Relaxed structures: Fd-3m LaRu2(110) on R-3 ZnSnF6(01-12)

2 cells of LaRu2(110) on 3 of ZnSnF6(01-12), with [1-10] along [01-1-1]; the film is strained by +1.3% and −2.1% in the plane and +1.1% along its normal. The learned potential PET-MAD placed the film on the substrate, for up to three pairs of terminations. DFT then relaxed up to 6 Å on each side of the interface, with the rest of the substrate held and the rest of the film rigid, and the same atoms of each slab alone.

The interface (90 F, 20 La, 40 Ru, 15 Sn and 15 Zn atoms), relaxed in r2SCAN+rVV10:
180
Lattice="0 5.4848 0 -15.0001 0 0 0 0 46.08" pbc="T T F"
F -11.791 4.758 6.873
F -6.791 4.758 6.873
F -1.791 4.758 6.873
F -13.511 2.898 8.125
F -8.511 2.898 8.125
F -3.511 2.898 8.125
F -14.153 0.159 8.182
F -9.153 0.159 8.182
F -4.153 0.159 8.182
Sn -12.523 4.571 8.617
Sn -7.523 4.571 8.617
Sn -2.523 4.571 8.617
Zn -14.989 1.805 8.818
Zn -9.989 1.805 8.818
Zn -4.989 1.805 8.818
F -11.631 0.788 9.211
F -6.631 0.788 9.211
F -1.631 0.788 9.211
F -10.963 3.456 9.199
F -5.963 3.456 9.199
F -0.963 3.456 9.199
F -13.174 4.374 10.49
F -8.174 4.374 10.49
F -3.174 4.374 10.49
F -14.212 1.616 10.633
F -9.212 1.616 10.633
F -4.212 1.616 10.633
F -11.593 2.421 11.871
F -6.593 2.421 11.871
F -1.593 2.421 11.871
F -10.874 5.192 11.866
F -5.874 5.192 11.866
F -0.874 5.192 11.866
Sn -10 1.39 12.422
Sn -5 1.39 12.422
Sn 0 1.39 12.422
Zn -12.5 4.132 12.422
Zn -7.5 4.132 12.422
Zn -2.5 4.132 12.422
F -13.391 0.372 12.964
F -8.391 0.372 12.964
F -3.391 0.372 12.964
F -14.13 3.082 12.969
F -9.13 3.082 12.969
F -4.13 3.082 12.969
F -10.739 1.165 14.245
F -5.739 1.165 14.245
F -0.739 1.165 14.245
F -11.761 3.894 14.281
F -6.761 3.894 14.281
F -1.761 3.894 14.281
F -13.37 1.977 15.557
F -8.37 1.977 15.557
F -3.37 1.977 15.557
F -14.109 4.687 15.562
F -9.109 4.687 15.562
F -4.109 4.687 15.562
Zn -10 0.927 16.104
Zn -5 0.927 16.104
Zn 0 0.927 16.104
Sn -12.5 3.669 16.104
Sn -7.5 3.669 16.104
Sn -2.5 3.669 16.104
F -10.891 2.651 16.646
F -5.891 2.651 16.646
F -0.891 2.651 16.646
F -11.63 5.361 16.651
F -6.63 5.361 16.651
F -1.63 5.361 16.651
F -13.239 3.444 17.927
F -8.239 3.444 17.927
F -3.239 3.444 17.927
F -14.261 0.689 17.963
F -9.261 0.689 17.963
F -4.261 0.689 17.963
F -11.609 1.481 19.244
F -6.609 1.481 19.244
F -1.609 1.481 19.244
F -10.87 4.256 19.239
F -5.87 4.256 19.239
F -0.87 4.256 19.239
Sn -10.013 0.457 19.768
Sn -5.006 0.462 19.781
Sn -0.013 0.454 19.773
Zn -12.514 3.209 19.813
Zn -7.525 3.207 19.766
Zn -2.502 3.197 19.802
F -14.141 2.136 20.321
F -4.136 2.144 20.325
F -13.425 4.93 20.344
F -8.387 4.95 20.308
F -3.399 4.931 20.335
F -9.134 2.125 20.353
F -1.536 3.124 21.496
F -10.727 0.235 21.602
F -6.763 2.924 21.552
F -5.526 0.199 21.707
F -0.696 0.432 21.654
F -11.965 2.941 21.671
F -9.33 3.721 22.733
F -3.001 1.394 22.931
Sn -1.008 2.033 23.148
Zn -4.32 0.064 23.304
F -8.158 0.768 23.305
Sn -7.553 2.905 23.434
Sn -11.697 2.127 23.541
Zn -9.944 5.465 23.502
F -13.112 0.634 23.655
F -3.149 4.085 23.723
F -13.309 3.283 23.992
F -5.326 1.526 24.38
F -5.568 4.507 24.556
F -11.112 4.449 24.706
F -0.271 5.334 24.85
Zn -13.299 4.87 25.273
F -8.713 4.523 25.424
F -2.888 0.828 25.638
La -3.902 2.999 25.691
F -9.034 1.728 25.799
F -11.812 2.021 25.86
La -6.995 0.525 25.95
F -1.747 3.384 26.348
La -10.163 3.427 26.932
La -1.083 0.09 26.974
Ru -12.827 1.357 27.543
Ru -13.218 4.475 27.818
Ru -5.527 1.76 28.005
Ru -5.385 4.665 28.017
Ru -14.65 2.823 28.732
Ru -7.333 3.207 28.703
Ru -11.039 0.568 29.028
Ru -3.419 0.272 29.163
Ru -1.599 1.859 29.93
Ru -9.242 1.957 29.925
Ru -9.313 4.486 29.91
Ru -1.673 4.335 30.065
La -6.698 0.388 30.226
La -14.094 0.252 30.313
La -12.029 3.124 30.276
La -4.469 3.077 30.253
Ru -11.192 0.39 31.538
Ru -3.69 0.399 31.574
Ru -14.874 3.042 31.612
Ru -7.441 3.146 31.553
La -8.327 0.435 32.971
La -0.827 0.435 32.971
Ru -13.006 1.813 32.963
Ru -5.506 1.813 32.963
La -10.204 3.172 32.98
La -2.704 3.172 32.98
Ru -12.998 4.552 32.961
Ru -5.498 4.552 32.961
Ru -11.164 0.439 34.313
Ru -3.664 0.439 34.313
Ru -14.87 3.172 34.293
Ru -7.37 3.172 34.293
La -13.961 0.435 35.774
La -6.461 0.435 35.774
Ru -9.246 1.811 35.797
Ru -1.746 1.811 35.797
La -12.047 3.181 35.773
La -4.547 3.181 35.773
Ru -9.248 4.55 35.79
Ru -1.748 4.55 35.79
Ru -10.902 0.437 37.025
Ru -3.402 0.437 37.025
Ru -7.593 3.179 37.039
Ru -0.093 3.179 37.039
Ru -12.999 1.812 38.384
Ru -5.499 1.812 38.384
Ru -12.991 4.538 38.388
Ru -5.491 4.538 38.388
La -8.129 0.437 38.909
La -0.629 0.437 38.909
La -10.36 3.182 38.895
La -2.86 3.182 38.895
Ru -11.237 0.433 39.413
Ru -3.737 0.433 39.413
Ru -14.78 3.189 39.422
Ru -7.28 3.189 39.422

The strained slab of Fd-3m LaRu2(110) alone (20 La and 40 Ru atoms), relaxed in r2SCAN+rVV10:
60
Lattice="0 5.4848 0 -15.0001 0 0 0 0 25.6" pbc="T T F"
La -10.418 2.816 6.647
La -2.909 3.227 6.652
La -7.819 0.024 6.776
La -0.324 0.531 6.779
Ru -5.135 1.527 7.231
Ru -12.631 4.513 7.235
Ru -12.727 1.634 7.308
Ru -5.216 4.405 7.307
Ru -7.076 2.803 8.153
Ru -14.58 3.237 8.153
Ru -10.614 0.143 8.273
Ru -3.119 0.413 8.275
Ru -8.915 1.721 9.406
Ru -1.416 4.322 9.414
Ru -1.434 1.75 9.476
Ru -8.937 4.289 9.475
La -6.155 0.237 9.79
La -13.655 0.312 9.791
La -11.73 3 9.812
La -4.228 3.035 9.812
Ru -10.711 0.269 10.977
Ru -3.209 0.274 10.975
Ru -14.631 3.03 11.015
Ru -7.128 2.998 11.014
La -7.994 0.273 12.418
La -0.494 0.273 12.418
Ru -12.673 1.651 12.41
Ru -5.173 1.651 12.41
La -9.87 3.01 12.426
La -2.37 3.01 12.426
Ru -12.665 4.39 12.407
Ru -5.165 4.39 12.407
Ru -14.537 3.01 13.74
Ru -7.037 3.01 13.74
Ru -10.831 0.277 13.76
Ru -3.331 0.277 13.76
La -13.628 0.272 15.221
La -6.128 0.272 15.221
Ru -8.913 1.648 15.243
Ru -1.413 1.648 15.243
La -11.714 3.018 15.22
La -4.214 3.018 15.22
Ru -8.915 4.388 15.237
Ru -1.415 4.388 15.237
Ru -10.569 0.274 16.472
Ru -3.069 0.274 16.472
Ru -14.76 3.016 16.485
Ru -7.26 3.016 16.485
Ru -12.666 1.65 17.831
Ru -5.166 1.65 17.831
Ru -12.658 4.376 17.835
Ru -5.158 4.376 17.835
La -10.027 3.019 18.342
La -2.527 3.019 18.342
La -7.795 0.275 18.355
La -0.295 0.275 18.355
Ru -10.904 0.27 18.86
Ru -3.404 0.27 18.86
Ru -14.447 3.027 18.869
Ru -6.946 3.027 18.869
